Relaxed crystal structures

LiIn2PTe2 (I-4m2), relaxed in r2SCAN+rVV10:
{"group": "I-4m2", "cell": {"a": 4.329, "c": 19.11}, "sites": [["Li", "2a", 0, 0, 0], ["Te", "4f", 0, 0.5, 0.0848], ["In", "4e", 0, 0, 0.3238], ["P", "2d", 0, 0.5, 0.75]]}

KIn2PTe2 (P-4m2), relaxed in r2SCAN+rVV10:
{"group": "P-4m2", "cell": {"a": 4.283, "c": 10.49}, "sites": [["K", "1a", 0, 0, 0], ["Te", "2f", 0.5, 0.5, 0.1936], ["In", "2g", 0, 0.5, 0.3642], ["P", "1d", 0, 0, 0.5]]}

LiIn4P3Te2 (I-4m2), relaxed in r2SCAN+rVV10:
{"group": "I-4m2", "cell": {"a": 4.255, "c": 30.922}, "sites": [["Li", "2a", 0, 0, 0], ["Te", "4f", 0, 0.5, 0.0535], ["In", "4e", 0, 0, 0.3891], ["P", "4f", 0, 0.5, 0.8427], ["In", "4e", 0, 0, 0.2037], ["P", "2c", 0, 0.5, 0.25]]}

In4P2Te3 (Imm2), relaxed in r2SCAN+rVV10:
{"group": "Imm2", "cell": {"a": 4.271, "b": 21.463, "c": 6.083}, "sites": [["In", "4d", 0, 0.3992, 0.975], ["In", "4d", 0, 0.2058, 0.0131], ["P", "4d", 0, 0.2981, 0.7504], ["Te", "4d", 0, 0.0926, 0.7777], ["Te", "2b", 0, 0.5, 0.7001]]}

In4P2Te2Se (Imm2), relaxed in r2SCAN+rVV10:
{"group": "Imm2", "cell": {"a": 4.255, "b": 21.058, "c": 6.007}, "sites": [["In", "4d", 0, 0.4041, 0.975], ["In", "4d", 0, 0.2054, 0.013], ["P", "4d", 0, 0.3003, 0.7524], ["Te", "4d", 0, 0.0891, 0.7829], ["Se", "2b", 0, 0.5, 0.7176]]}

LiIn4P3TeS (Imm2), relaxed in r2SCAN+rVV10:
{"group": "Imm2", "cell": {"a": 4.212, "b": 4.154, "c": 29.825}, "sites": [["Li", "2a", 0, 0, 0], ["Te", "2b", 0, 0.5, 0.0583], ["In", "2a", 0, 0, 0.6178], ["P", "2b", 0, 0.5, 0.6676], ["In", "2a", 0, 0, 0.2159], ["P", "2b", 0, 0.5, 0.2657], ["In", "2a", 0, 0, 0.814], ["P", "2b", 0, 0.5, 0.8637], ["In", "2a", 0, 0, 0.4116], ["S", "2b", 0, 0.5, 0.4595]]}

LiIn3AlP3TeS (Imm2), relaxed in r2SCAN+rVV10:
{"group": "Imm2", "cell": {"a": 4.129, "b": 4.076, "c": 29.512}, "sites": [["Li", "2a", 0, 0, 0], ["Te", "2b", 0, 0.5, 0.0597], ["In", "2a", 0, 0, 0.621], ["P", "2b", 0, 0.5, 0.6721], ["In", "2a", 0, 0, 0.2223], ["P", "2b", 0, 0.5, 0.2734], ["In", "2a", 0, 0, 0.8235], ["P", "2b", 0, 0.5, 0.8751], ["Al", "2a", 0, 0, 0.4164], ["S", "2b", 0, 0.5, 0.4561]]}

LiIn4P3TeS (R3m), relaxed in r2SCAN+rVV10:
{"group": "R3m", "cell": {"a": 4.194, "c": 51.449}, "sites": [["Te", "3a", 0, 0, 0], ["In", "3a", 0, 0, 0.3604], ["P", "3a", 0, 0, 0.4089], ["In", "3a", 0, 0, 0.7593], ["P", "3a", 0, 0, 0.8081], ["In", "3a", 0, 0, 0.1585], ["P", "3a", 0, 0, 0.2073], ["In", "3a", 0, 0, 0.5578], ["S", "3a", 0, 0, 0.6049], ["Li", "3a", 0, 0, 0.9412]]}

LiIn5P4Te2 (R3m), relaxed in r2SCAN:
{"group": "R3m", "cell": {"a": 4.279, "c": 63.374}, "sites": [["Te", "3a", 0, 0, 0], ["In", "3a", 0, 0, 0.6882], ["P", "3a", 0, 0, 0.7277], ["In", "3a", 0, 0, 0.4076], ["P", "3a", 0, 0, 0.4475], ["In", "3a", 0, 0, 0.1274], ["P", "3a", 0, 0, 0.1673], ["In", "3a", 0, 0, 0.8473], ["P", "3a", 0, 0, 0.8872], ["In", "3a", 0, 0, 0.5672], ["Te", "3a", 0, 0, 0.6105], ["Li", "3a", 0, 0, 0.9519]]}

ZnIn4P4Te (R3m), relaxed in r2SCAN:
{"group": "R3m", "cell": {"a": 4.17, "c": 52.931}, "sites": [["Te", "3a", 0, 0, 0], ["In", "3a", 0, 0, 0.3603], ["P", "3a", 0, 0, 0.4076], ["In", "3a", 0, 0, 0.758], ["P", "3a", 0, 0, 0.8055], ["In", "3a", 0, 0, 0.156], ["P", "3a", 0, 0, 0.2034], ["In", "3a", 0, 0, 0.5541], ["P", "3a", 0, 0, 0.6021], ["Zn", "3a", 0, 0, 0.9375]]}

LiIn3GaP3TeS (Imm2), relaxed in r2SCAN+rVV10:
{"group": "Imm2", "cell": {"a": 4.124, "b": 4.072, "c": 29.659}, "sites": [["Li", "2a", 0, 0, 0], ["Te", "2b", 0, 0.5, 0.0599], ["In", "2a", 0, 0, 0.6207], ["P", "2b", 0, 0.5, 0.6719], ["In", "2a", 0, 0, 0.2216], ["P", "2b", 0, 0.5, 0.273], ["Ga", "2a", 0, 0, 0.8153], ["P", "2b", 0, 0.5, 0.8585], ["In", "2a", 0, 0, 0.4083], ["S", "2b", 0, 0.5, 0.4575]]}

LiIn3GaP3TeS (C2), relaxed in r2SCAN+rVV10:
{"group": "C2", "cell": {"a": 5.799, "b": 29.499, "c": 5.819, "beta": 90.74}, "sites": [["Li", "2a", 0, -0.0002, 0], ["Li", "2b", 0, 0.5, 0.5], ["Te", "4c", 0.2544, 0.06, 0.2495], ["In", "2a", 0, 0.6221, 0], ["In", "2b", 0, 0.12, 0.5], ["P", "4c", 0.2335, 0.1724, 0.7598], ["Ga", "2a", 0, 0.2186, 0], ["In", "2b", 0, 0.7179, 0.5], ["P", "4c", 0.2507, 0.2654, 0.226], ["Ga", "2a", 0, 0.8113, 0], ["In", "2b", 0, 0.3112, 0.5], ["P", "4c", 0.265, 0.3582, 0.7598], ["In", "2a", 0, 0.4071, 0], ["In", "2b", 0, 0.9086, 0.5], ["S", "4c", 0.2459, 0.4573, 0.2512]]}

LiIn3GaP3TeS (P2), relaxed in r2SCAN+rVV10:
{"group": "P2", "cell": {"a": 5.797, "b": 5.787, "c": 15.066, "beta": 101.07}, "sites": [["P", "1a", 0, 0.975, 0], ["P", "1c", 0.5, 0.5229, 0], ["Ga", "2e", 0.2982, 0.7488, 0.0928], ["In", "2e", 0.7939, 0.2481, 0.0934], ["P", "2e", 0.1075, 0.5081, 0.1846], ["P", "2e", 0.5775, 0.9881, 0.1874], ["In", "2e", 0.9015, 0.751, 0.2856], ["In", "2e", 0.3836, 0.2448, 0.289], ["S", "2e", 0.1888, -0.0016, 0.3881], ["Te", "2e", 0.7075, 0.4972, 0.4086], ["Li", "1d", 0.5, 0.821, 0.5], ["Li", "1b", 0, 0.1755, 0.5]]}
